Relaxed structures from a DFT study of these cases:
- N on O's site with added H near the interface of amorphous HfO2 on amorphous InGaZn4O7
- N on O's site near the interface of amorphous HfO2 on amorphous InGaZn4O7

They can include metastable forms and reference structures, such as a clean host or a free molecule. Learned potentials proposed many of the starting structures, and made any amorphous part.

A periodic cell (Ga11HHf40In11NO156Zn44, charge -2), relaxed in r2SCAN:
264
Lattice="11 0 0 0 11 0 0 0 26.5684" pbc="T T T"
O 4.395 8.595 0.101
O 10.937 7.096 0.539
O 2.954 6.448 0.648
In 1.467 2.51 0.855
O 6.76 8.961 0.922
O 9.713 9.478 0.857
Zn 7.336 7.103 1.121
Zn 0.129 10.788 1.065
O 6.172 5.543 1.294
O 1.894 9.974 1.282
Zn 5.886 1.787 1.452
O 1.271 4.474 1.466
Zn 2.883 8.36 1.452
O 5.169 10.97 1.494
In 7.99 10.494 1.602
O 10.845 1.567 2.01
Zn 4.429 5.993 1.982
Zn 3.319 0.051 2.123
Zn 10.159 7.911 2.183
O 7.788 1.446 2.276
O 2.619 1.841 2.471
O 5.362 3.261 2.545
Zn 5.535 9.138 2.545
O 8.889 4.13 2.649
Zn 6.91 4.357 2.693
Ga 9.283 2.365 2.77
O 8.412 7.258 2.768
O 4.227 7.791 2.851
Zn 1.454 5.181 3.217
O 3.441 5.412 3.594
O 0.104 6.532 3.615
O 7.045 9.966 3.578
Zn 0.97 1.843 3.719
In 3.726 3.212 3.757
O 10.263 9.192 3.88
O 3.996 10.562 3.967
In 9.032 5.719 4.113
Zn 5.787 0.256 4.387
O 1.694 3.536 4.414
O 9.948 1.885 4.5
O 2.189 8.368 4.524
Zn 8.219 8.737 4.506
O 7.078 4.89 4.601
Ga 3.594 7.022 4.625
Ga 0.404 7.972 4.747
Zn 10.149 10.949 4.724
O 5.034 2.063 5.022
O 1.274 0.301 5.077
Ga 2.748 10.034 5.154
Zn 6.382 3.367 5.483
O 8.28 7.205 5.66
O 5.069 7.4 5.663
O 10.063 4.979 5.843
Zn 1.062 4.707 5.904
Zn 9.575 3.083 6.102
Zn 6.528 6.15 6.091
O 8.891 10.356 6.085
O 2.419 6.115 6.213
O 6.011 10.853 6.378
Ga 1.192 1.365 6.631
O 0.114 7.945 6.558
O 7.784 2.42 6.715
Zn 5.375 8.986 6.722
Zn 4.691 1.329 6.778
Ga 7.705 0.501 6.92
O 0.475 3.018 6.91
O 5.361 4.512 6.87
O 3.296 9.485 6.869
In 9.48 6.584 7.317
O 2.859 1.128 7.389
Zn 10.231 9.575 7.368
Zn 3.714 5.298 7.477
Zn 2.006 7.697 7.523
O 0.071 0.342 7.688
O 7.656 5.53 7.95
O 6.363 8.353 8.328
In 6.627 3.643 8.396
O 5.228 2.032 8.525
Ga 2.681 10.477 8.46
O 7.719 0.293 8.741
Zn 0.641 3.901 8.701
O 10.705 5.595 8.739
O 3.463 6.932 8.816
O 9.429 8.405 8.753
O 1.448 9.13 8.817
O 2.604 4.163 8.872
Zn 3.319 2.376 9.215
Ga 0.239 0.947 9.431
Zn 4.647 8.368 9.406
Zn 5.775 0.531 9.6
In 6.748 6.467 9.577
O 4.204 10.262 9.599
O 2.046 0.799 9.83
O 10.672 2.621 9.809
In 7.734 9.354 9.785
O 5.302 4.955 10.005
In 10.962 8.953 10.311
Zn 8.262 1.382 10.436
In 3.233 5.558 10.427
O 10.123 10.896 10.394
O 7.343 3.148 10.45
Ga 10.285 5.932 10.47
O 6.049 8.01 10.837
O 8.432 6.142 10.891
O 4.052 2.132 11.076
O 0.564 7.116 11.086
O 6.925 10.971 11.095
Zn 5.496 3.474 11.3
In 3.349 0.004 11.527
O 8.956 8.881 11.518
Zn 8.409 4.287 11.658
O 10.407 4.576 11.742
Zn 10.762 2.65 11.758
O 1.602 9.818 11.948
O 2.257 4.625 12.086
O 3.706 6.886 12.14
Zn 2.072 7.975 12.19
Zn 9.424 10.651 12.244
O 9.108 1.625 12.309
Zn 2.702 2.699 12.392
Zn 8.296 7.398 12.546
Ga 5.183 7.942 12.519
O 4.717 9.731 12.619
H 6.37 2.014 12.768
O 0.987 1.853 12.998
Zn 6.417 10.725 12.966
Zn 0.582 5.46 13.065
O 5.119 4.029 13.177
O 6.529 7.026 13.422
O 3.625 0.926 13.501
O 8.21 4.126 13.604
Zn 3.485 5.163 13.597
N 6.521 1.607 13.696
Zn 1.076 10.884 13.687
O 1.385 7.14 13.799
Ga 8.3 2.273 13.905
O 9.529 6.699 13.911
O 10.213 10 13.898
Zn 6.482 5.078 13.97
Zn 10.748 8.144 14.328
O 7.184 9.529 14.31
O 2.916 3.234 14.396
Zn 4.069 10.249 14.588
Hf 4.723 2.232 14.716
O 10.938 4.308 14.661
O 4.508 8.224 14.803
O 2.171 9.726 14.913
Hf 1.101 2.698 14.989
O 9.37 1.566 15.229
Hf 9.27 5.268 15.337
Hf 2.574 7.718 15.442
Hf 8.751 10.319 15.38
O 3.101 5.762 15.451
Hf 6.504 7.845 15.527
O 0.996 0.865 15.631
O 7.246 5.894 15.62
O 4.755 0.689 16.042
O 5.081 3.76 16.067
O 8.473 8.348 16.144
O 0.637 7.956 16.181
O 8.197 3.771 16.27
O 7.52 0.49 16.503
O 10.237 10.01 16.65
O 1.838 3.309 16.82
Hf 1.304 10.276 16.877
O 5.371 6.555 17.041
O 5.894 9.099 17.036
Hf 3.384 4.637 17.126
O 9.807 6.023 17.14
Hf 8.73 2.066 17.247
O 2.886 8.772 17.228
Hf 6.595 4.719 17.387
Hf 10.089 8.027 17.476
Hf 5.853 0.068 17.668
O 1.957 0.682 18.107
O 10.256 3.51 18.082
Hf 4.47 7.924 18.197
O 10.168 1.031 18.306
O 2.967 6.222 18.336
O 7.237 2.87 18.354
Hf 0.919 2.293 18.519
O 4.882 4.27 18.521
O 0.31 9.393 18.671
O 7.678 5.816 18.762
O 8.739 8.66 18.928
O 7.522 0.304 18.977
O 4.734 9.878 18.978
O 5.087 1.481 19.213
O 2.315 3.785 19.235
Hf 9.568 5.104 19.188
O 0.283 6.834 19.327
Hf 9.375 10.593 19.572
O 5.625 7.412 19.839
Hf 4.188 3.217 20.094
Hf 1.84 5.658 20.095
Hf 7.214 1.986 20.327
Hf 7.656 7.668 20.297
O 8.652 3.632 20.391
Hf 1.068 8.758 20.386
O 0.643 1.977 20.525
O 2.749 7.557 20.637
O 2.396 10.295 20.589
Hf 4.354 10.959 20.569
O 10.951 4.657 20.732
O 8.991 1.115 20.845
O 8.985 6.394 20.945
O 5.895 3.404 21.115
O 10.884 10.334 21.07
O 3.34 1.652 21.211
O 3.57 4.983 21.202
O 8.352 9.507 21.287
O 6.174 0.498 21.417
Hf 10.027 2.731 21.566
Hf 4.687 7.363 21.678
Hf 1.586 0.7 21.871
O 4.712 9.431 21.9
O 10.961 7.974 22.062
O 6.71 7.971 22.158
O 1.402 5.917 22.317
Hf 10.214 5.886 22.485
O 5.752 5.867 22.625
O 7.844 2.52 22.663
Hf 6.607 10.024 22.713
O 10.83 1.14 22.948
O 1.725 3.213 22.945
Hf 9.893 9.855 22.862
Hf 6.541 4.054 22.982
O 1.637 9.708 23.043
Hf 2.939 4.644 23.144
O 10.298 3.931 23.197
O 8.275 5.472 23.446
O 3.574 7.273 23.372
Hf 1.543 7.695 23.466
O 4.62 3.466 23.627
O 8.29 10.88 23.553
O 2.337 0.969 23.821
O 8.841 8.25 23.773
Hf 7.107 7.065 24.098
O 5.736 0.584 24.214
Hf 0.539 2.436 24.5
O 10.948 6.707 24.465
O 6.084 8.884 24.496
Hf 7.749 1.488 24.662
O 2.446 5.649 24.847
O 10.769 9.669 24.753
Hf 4.064 1.864 24.852
Zn 9.143 4.123 24.9
O 7.186 3.564 24.975
O 9.54 2.083 25.102
Hf 1.845 10.4 25.076
O 5.596 6.084 25.232
O 2.124 8.362 25.297
Hf 3.905 7.123 25.48
O 2.406 2.901 25.589
O 10.988 4.092 25.727
Hf 9.842 8.09 25.651
O 3.686 0.009 25.751
O 8.174 7 25.908
O 0.8 0.884 26.048
Hf 5.575 10.162 26.07
O 7.315 0.343 26.297
Zn 5.915 4.378 26.281
O 5.128 2.571 26.361
Hf 1.089 5.634 26.406

A periodic cell (Ga11HHf40In11NO156Zn44), relaxed in r2SCAN:
264
Lattice="11 0 0 0 11 0 0 0 26.5684" pbc="T T T"
O 4.396 8.597 0.143
O 10.955 7.097 0.552
O 2.958 6.46 0.665
In 1.467 2.496 0.849
O 6.779 8.952 0.923
O 9.721 9.476 0.872
Zn 0.157 10.768 1.049
Zn 7.346 7.088 1.119
O 6.184 5.528 1.323
Zn 5.908 1.774 1.427
O 1.286 4.46 1.476
Zn 2.869 8.352 1.456
O 1.871 9.952 1.464
O 5.172 10.961 1.524
In 7.997 10.491 1.596
O 10.853 1.557 2.017
Zn 4.435 5.999 1.974
Zn 3.328 0.046 2.155
Zn 10.166 7.905 2.18
O 7.8 1.423 2.32
O 2.624 1.843 2.48
Zn 5.545 9.127 2.517
O 5.381 3.226 2.557
O 8.887 4.106 2.692
Zn 6.907 4.337 2.721
Ga 9.299 2.344 2.783
O 8.424 7.247 2.787
O 4.243 7.788 2.882
Zn 1.471 5.163 3.219
O 3.453 5.406 3.609
O 7.042 9.95 3.592
Zn 0.985 1.829 3.712
In 3.741 3.202 3.746
O 0.113 6.496 3.651
O 10.262 9.166 3.905
O 3.991 10.579 4.015
In 9.029 5.701 4.124
Zn 5.788 0.25 4.381
O 1.721 3.513 4.44
O 9.979 1.863 4.514
Zn 8.218 8.704 4.485
O 7.072 4.868 4.638
Ga 3.613 7.032 4.606
O 2.189 8.351 4.564
Zn 10.149 10.928 4.728
Ga 0.404 7.947 4.761
O 5.041 2.075 5.04
O 1.266 0.288 5.093
Ga 2.735 10.028 5.168
Zn 6.408 3.347 5.561
O 8.273 7.19 5.674
O 5.04 7.362 5.728
Zn 1.045 4.684 5.904
O 10.048 4.952 5.857
Zn 9.562 3.057 6.112
Zn 6.528 6.127 6.107
O 8.889 10.346 6.093
O 2.37 6.098 6.235
O 5.994 10.851 6.386
Ga 1.176 1.357 6.635
O 0.09 7.933 6.572
O 7.796 2.378 6.686
Zn 5.353 8.99 6.719
Zn 4.671 1.329 6.773
Ga 7.698 0.494 6.907
O 0.47 3.007 6.929
O 5.331 4.489 6.914
O 3.274 9.477 6.887
In 9.47 6.557 7.317
O 2.845 1.117 7.386
Zn 3.698 5.333 7.447
Zn 10.209 9.563 7.384
Zn 1.977 7.702 7.526
O 0.054 0.338 7.692
O 7.628 5.516 7.958
O 6.342 8.398 8.334
O 5.193 2.016 8.539
Ga 2.65 10.475 8.465
In 6.423 3.741 8.597
O 7.7 0.285 8.728
Zn 0.649 3.891 8.721
O 10.691 5.576 8.737
O 3.441 6.955 8.801
O 9.388 8.388 8.763
O 1.403 9.139 8.822
O 2.62 4.14 8.88
Zn 3.316 2.354 9.252
Ga 0.219 0.952 9.433
Zn 4.625 8.373 9.436
In 6.78 6.565 9.541
Zn 5.757 0.482 9.553
O 4.167 10.26 9.599
O 2.024 0.813 9.826
O 10.656 2.623 9.82
In 7.73 9.386 9.818
O 5.358 5.083 9.994
In 10.926 8.959 10.329
Zn 8.293 1.379 10.392
In 3.287 5.553 10.387
O 10.075 10.902 10.371
O 7.294 3.101 10.502
Ga 10.254 5.922 10.463
O 6.072 8.063 10.842
O 8.408 6.157 10.874
O 6.898 0.01 11.077
O 4.05 2.034 11.127
O 0.51 7.121 11.085
O 8.939 8.888 11.532
In 3.289 10.997 11.558
Zn 8.32 4.335 11.69
O 10.341 4.581 11.747
Zn 5.8 2.624 11.824
Zn 10.716 2.671 11.789
H 5.407 5.001 11.891
O 1.547 9.828 11.926
O 2.219 4.684 11.995
O 3.708 6.959 12.048
Zn 2.056 7.994 12.146
Zn 9.406 10.668 12.25
O 9.066 1.63 12.285
Zn 2.689 2.784 12.309
Ga 5.197 7.983 12.535
Zn 8.27 7.39 12.565
O 4.704 9.762 12.581
O 5.188 4.498 12.704
O 1.02 1.909 12.964
Zn 6.346 10.844 12.961
Zn 0.472 5.546 13.053
N 6.331 1.771 13.546
Zn 3.401 5.286 13.5
O 6.515 7.046 13.45
O 3.518 0.85 13.61
O 8.129 4.154 13.624
Zn 1.06 10.962 13.718
Ga 8.14 2.279 13.827
O 1.396 7.172 13.759
O 9.584 6.686 13.863
O 10.225 10.03 13.872
O 3.082 3.305 14.242
Zn 6.373 4.962 14.224
Zn 10.752 8.185 14.312
O 7.148 9.615 14.287
Zn 4.043 10.202 14.6
O 10.981 4.309 14.662
Hf 4.717 2.085 14.784
O 4.493 8.259 14.779
O 2.105 9.76 14.938
Hf 1.254 2.79 14.953
O 9.201 1.525 15.139
Hf 9.299 5.287 15.343
O 3.114 5.814 15.351
Hf 2.539 7.758 15.443
Hf 8.742 10.358 15.354
Hf 6.517 7.875 15.506
O 0.958 0.993 15.642
O 7.304 5.962 15.673
O 5.277 3.871 15.768
O 4.75 0.636 16.132
O 8.475 8.375 16.099
O 0.617 7.901 16.153
O 8.246 3.801 16.263
O 7.543 0.439 16.59
O 10.265 10.023 16.592
O 2.013 3.365 16.768
Hf 1.3 10.337 16.886
Hf 3.488 4.771 17.05
O 5.282 6.471 17.023
O 9.811 6.046 17.143
O 5.889 9.038 17.062
Hf 8.765 2.071 17.192
O 2.877 8.788 17.229
Hf 6.655 4.705 17.388
Hf 10.081 8.057 17.45
Hf 5.882 0.016 17.74
O 10.309 3.533 18.037
O 1.982 0.731 18.092
Hf 4.455 7.906 18.208
O 10.161 1.038 18.292
O 7.27 2.818 18.316
O 2.961 6.22 18.318
O 4.899 4.133 18.379
Hf 0.947 2.341 18.507
O 0.319 9.41 18.642
O 7.685 5.79 18.748
O 8.75 8.66 18.923
O 4.738 9.839 19.016
O 7.492 0.23 19.065
O 5.111 1.451 19.229
Hf 9.585 5.109 19.182
O 2.3 3.782 19.279
O 0.307 6.848 19.343
Hf 9.385 10.6 19.574
O 5.64 7.386 19.834
Hf 4.185 3.199 20.062
Hf 1.839 5.649 20.117
Hf 7.216 1.962 20.327
Hf 7.665 7.689 20.312
O 8.669 3.616 20.351
Hf 1.07 8.745 20.364
O 0.63 1.977 20.499
O 2.767 7.561 20.613
O 2.395 10.296 20.566
Hf 4.356 10.948 20.59
O 10.951 4.664 20.736
O 8.998 1.105 20.854
O 8.985 6.391 20.931
O 5.899 3.411 21.081
O 10.887 10.322 21.06
O 3.336 1.662 21.179
O 3.602 4.995 21.181
O 8.362 9.495 21.301
O 6.163 0.506 21.46
Hf 10.022 2.73 21.562
Hf 4.694 7.354 21.675
Hf 1.58 0.701 21.836
O 4.708 9.422 21.917
O 10.962 7.967 22.062
O 6.709 7.967 22.169
O 1.417 5.923 22.311
Hf 10.217 5.887 22.478
O 7.859 2.522 22.648
O 5.747 5.862 22.655
Hf 6.596 10.022 22.739
O 10.846 1.144 22.941
Hf 9.889 9.848 22.853
O 1.751 3.248 22.959
Hf 6.545 4.045 22.963
O 1.641 9.707 23.015
Hf 2.98 4.67 23.14
O 10.311 3.929 23.197
O 8.284 5.472 23.435
O 3.571 7.252 23.366
Hf 1.545 7.697 23.463
O 4.635 3.452 23.621
O 8.29 10.873 23.568
O 2.365 0.978 23.783
O 8.84 8.245 23.786
Hf 7.11 7.053 24.107
O 5.735 0.565 24.239
Hf 0.553 2.455 24.484
O 10.965 6.703 24.475
O 6.061 8.866 24.519
Hf 7.76 1.49 24.665
O 10.783 9.656 24.744
Hf 4.067 1.864 24.855
Zn 9.148 4.122 24.893
O 2.47 5.647 24.867
O 7.19 3.564 24.962
Hf 1.846 10.414 25.012
O 9.55 2.081 25.097
O 5.6 6.093 25.265
O 2.151 8.39 25.286
Hf 3.913 7.141 25.483
O 2.409 2.888 25.594
Hf 9.853 8.081 25.649
O 10.994 4.088 25.736
O 3.67 0.007 25.766
O 8.191 6.981 25.917
O 0.817 0.867 26.048
Hf 5.565 10.164 26.075
O 7.298 0.371 26.324
Zn 5.922 4.381 26.275
O 5.133 2.578 26.367
Hf 1.099 5.625 26.408

A periodic cell (Ga11HHf40In11NO156Zn44), relaxed in r2SCAN:
264
Lattice="11 0 0 0 11 0 0 0 26.5684" pbc="T T T"
O 4.382 8.614 0.147
O 10.949 7.108 0.549
O 2.953 6.464 0.667
In 1.479 2.493 0.857
O 6.774 8.956 0.906
O 9.715 9.486 0.867
Zn 7.347 7.095 1.116
Zn 0.157 10.77 1.057
O 6.184 5.536 1.319
Zn 5.906 1.779 1.425
O 1.287 4.457 1.477
Zn 2.864 8.35 1.475
O 1.865 9.95 1.476
O 5.174 10.966 1.531
In 7.989 10.495 1.59
O 10.863 1.552 2.024
Zn 4.433 5.992 1.973
Zn 3.329 0.037 2.16
Zn 10.168 7.911 2.178
O 7.801 1.422 2.326
O 2.635 1.838 2.48
Zn 5.546 9.11 2.506
O 5.392 3.234 2.557
O 8.907 4.101 2.666
Zn 6.928 4.339 2.698
Ga 9.305 2.338 2.783
O 8.429 7.237 2.778
O 4.245 7.775 2.881
Zn 1.476 5.147 3.226
O 3.457 5.391 3.605
O 0.12 6.48 3.644
O 7.053 9.928 3.574
Zn 0.994 1.815 3.717
In 3.752 3.192 3.747
O 10.276 9.147 3.895
O 3.993 10.553 4.009
In 9.05 5.686 4.112
Zn 5.796 0.221 4.359
O 1.732 3.496 4.442
O 9.977 1.849 4.515
Zn 8.224 8.682 4.474
O 7.104 4.84 4.619
Ga 3.622 7.007 4.613
O 2.199 8.323 4.56
Zn 10.161 10.911 4.715
Ga 0.412 7.926 4.758
O 5.051 2.034 5.017
O 1.273 0.263 5.083
Ga 2.743 9.999 5.167
Zn 6.413 3.315 5.505
O 8.29 7.167 5.66
O 5.066 7.333 5.708
O 10.066 4.927 5.848
Zn 1.062 4.66 5.914
Zn 9.569 3.039 6.116
Zn 6.545 6.09 6.092
O 8.901 10.326 6.075
O 2.397 6.066 6.247
O 6.011 10.81 6.36
Ga 1.184 1.325 6.631
O 0.103 7.903 6.566
Zn 4.675 1.276 6.746
O 7.79 2.361 6.701
Zn 5.376 8.953 6.707
Ga 7.703 0.46 6.897
O 0.478 2.975 6.927
O 5.345 4.446 6.857
O 3.3 9.441 6.878
In 9.483 6.526 7.306
O 2.854 1.075 7.37
Zn 10.211 9.531 7.367
Zn 3.726 5.28 7.471
Zn 1.996 7.637 7.544
O 0.074 0.292 7.687
O 7.654 5.467 7.926
O 6.356 8.328 8.318
O 5.212 1.947 8.504
In 6.481 3.645 8.495
Ga 2.672 10.432 8.453
O 7.719 0.215 8.708
Zn 0.692 3.868 8.719
O 10.725 5.552 8.722
O 9.415 8.347 8.749
O 3.47 6.881 8.831
O 1.442 9.082 8.819
O 2.65 4.099 8.871
Zn 3.349 2.32 9.237
Ga 0.241 0.911 9.424
Zn 4.631 8.325 9.411
In 6.757 6.47 9.521
Zn 5.779 0.445 9.556
O 4.19 10.213 9.588
O 2.047 0.765 9.814
O 10.696 2.59 9.803
In 7.737 9.303 9.794
O 5.394 4.938 9.897
In 10.954 8.925 10.312
Zn 8.3 1.278 10.384
O 7.327 3.009 10.42
In 3.402 5.446 10.428
Ga 10.286 5.912 10.442
O 10.099 10.854 10.358
O 8.424 6.12 10.835
O 6.074 7.982 10.823
O 4.065 2.038 11.1
O 0.505 7.101 11.115
O 6.921 10.911 11.055
Zn 8.392 4.239 11.461
O 8.944 8.822 11.52
In 3.318 10.971 11.533
O 10.359 4.545 11.715
Zn 10.764 2.632 11.757
Zn 5.779 2.759 11.804
O 1.577 9.787 11.921
O 2.234 4.605 11.985
O 3.712 6.897 12.07
Zn 2.066 7.943 12.15
Zn 9.416 10.583 12.236
O 9.124 1.557 12.25
Zn 2.697 2.702 12.358
Zn 8.242 7.323 12.543
Ga 5.183 7.958 12.493
O 4.71 9.736 12.583
Zn 6.353 10.826 12.941
O 0.996 1.855 12.984
Zn 0.432 5.528 13.066
O 5.151 4.173 13.163
O 3.581 0.902 13.535
N 6.395 1.73 13.486
H 7.15 4.126 13.451
O 8.128 4.073 13.454
Zn 3.369 5.181 13.506
O 6.469 7.072 13.481
Zn 1.066 10.918 13.697
Ga 8.196 2.14 13.78
O 1.395 7.135 13.775
O 9.553 6.67 13.862
O 10.231 10.001 13.885
O 2.933 3.268 14.334
Zn 10.746 8.15 14.327
O 7.187 9.632 14.305
Zn 5.832 5.314 14.504
O 10.861 4.298 14.64
Zn 4.06 10.273 14.611
Hf 4.745 2.228 14.663
O 4.501 8.306 14.833
O 2.134 9.766 14.921
Hf 1.122 2.758 14.975
O 9.283 1.554 15.145
Hf 9.244 5.326 15.389
O 3.156 5.809 15.386
Hf 2.565 7.761 15.435
Hf 8.786 10.367 15.384
Hf 6.546 7.976 15.523
O 0.962 0.946 15.648
O 7.254 5.982 15.65
O 5.14 3.899 15.958
O 4.791 0.759 16.057
O 8.51 8.383 16.119
O 8.169 3.811 16.217
O 0.631 7.91 16.159
O 7.558 0.487 16.565
O 10.284 10.028 16.633
O 1.856 3.395 16.792
Hf 1.325 10.342 16.895
O 5.326 6.559 17.035
Hf 3.396 4.725 17.111
O 5.905 9.133 17.059
Hf 8.735 2.117 17.204
O 9.791 6.059 17.153
O 2.88 8.816 17.219
Hf 6.606 4.747 17.433
Hf 10.13 8.064 17.496
Hf 5.859 0.112 17.699
O 10.242 3.557 18.05
O 1.968 0.761 18.104
Hf 4.464 7.961 18.194
O 10.143 1.069 18.289
O 7.247 2.881 18.331
O 2.948 6.269 18.324
Hf 0.908 2.358 18.509
O 4.87 4.248 18.472
O 0.35 9.427 18.66
O 7.669 5.842 18.77
O 8.754 8.695 18.928
O 7.482 0.301 19.04
O 4.715 9.918 18.977
O 5.095 1.515 19.231
O 2.296 3.83 19.239
Hf 9.562 5.14 19.206
O 0.264 6.865 19.314
Hf 9.359 10.638 19.574
O 5.62 7.449 19.837
Hf 4.168 3.245 20.095
Hf 1.821 5.692 20.108
Hf 7.198 2.004 20.341
Hf 7.652 7.722 20.309
O 8.646 3.657 20.381
Hf 1.067 8.799 20.398
O 0.619 2.018 20.51
O 2.735 7.587 20.641
O 2.385 10.339 20.576
Hf 4.346 10.99 20.576
O 10.939 4.693 20.74
O 8.979 1.143 20.857
O 8.968 6.428 20.948
O 5.884 3.445 21.105
O 10.866 10.364 21.065
O 3.324 1.694 21.194
O 3.565 5.019 21.196
O 8.339 9.535 21.297
O 6.151 0.537 21.452
Hf 10.009 2.761 21.574
Hf 4.678 7.386 21.68
Hf 1.569 0.743 21.849
O 4.695 9.456 21.903
O 10.945 7.996 22.065
O 6.696 7.998 22.17
O 1.392 5.943 22.32
Hf 10.196 5.917 22.494
O 5.735 5.893 22.648
O 7.833 2.543 22.663
Hf 6.577 10.051 22.734
Hf 9.873 9.875 22.857
O 10.828 1.17 22.951
O 1.719 3.253 22.957
Hf 6.528 4.077 22.981
O 1.628 9.727 23.009
Hf 2.941 4.682 23.148
O 10.288 3.957 23.207
O 8.261 5.493 23.445
O 3.56 7.282 23.373
Hf 1.532 7.717 23.465
O 4.611 3.484 23.631
O 8.273 10.895 23.572
O 2.357 0.995 23.79
O 8.827 8.267 23.785
Hf 7.094 7.082 24.106
O 5.716 0.591 24.237
Hf 0.527 2.474 24.5
O 10.947 6.726 24.471
O 6.043 8.892 24.515
Hf 7.742 1.513 24.668
O 10.771 9.677 24.742
Hf 4.055 1.884 24.857
Zn 9.127 4.149 24.907
O 2.447 5.672 24.867
O 7.175 3.584 24.976
Hf 1.835 10.431 25.011
O 9.532 2.099 25.11
O 5.587 6.112 25.262
O 2.137 8.41 25.288
Hf 3.898 7.159 25.486
O 2.389 2.913 25.592
Hf 9.843 8.098 25.649
O 10.971 4.112 25.738
O 3.656 0.028 25.775
O 8.184 6.994 25.911
O 0.807 0.879 26.053
Hf 5.55 10.18 26.078
O 7.278 0.392 26.327
Zn 5.904 4.397 26.278
O 5.112 2.594 26.374
Hf 1.09 5.631 26.42
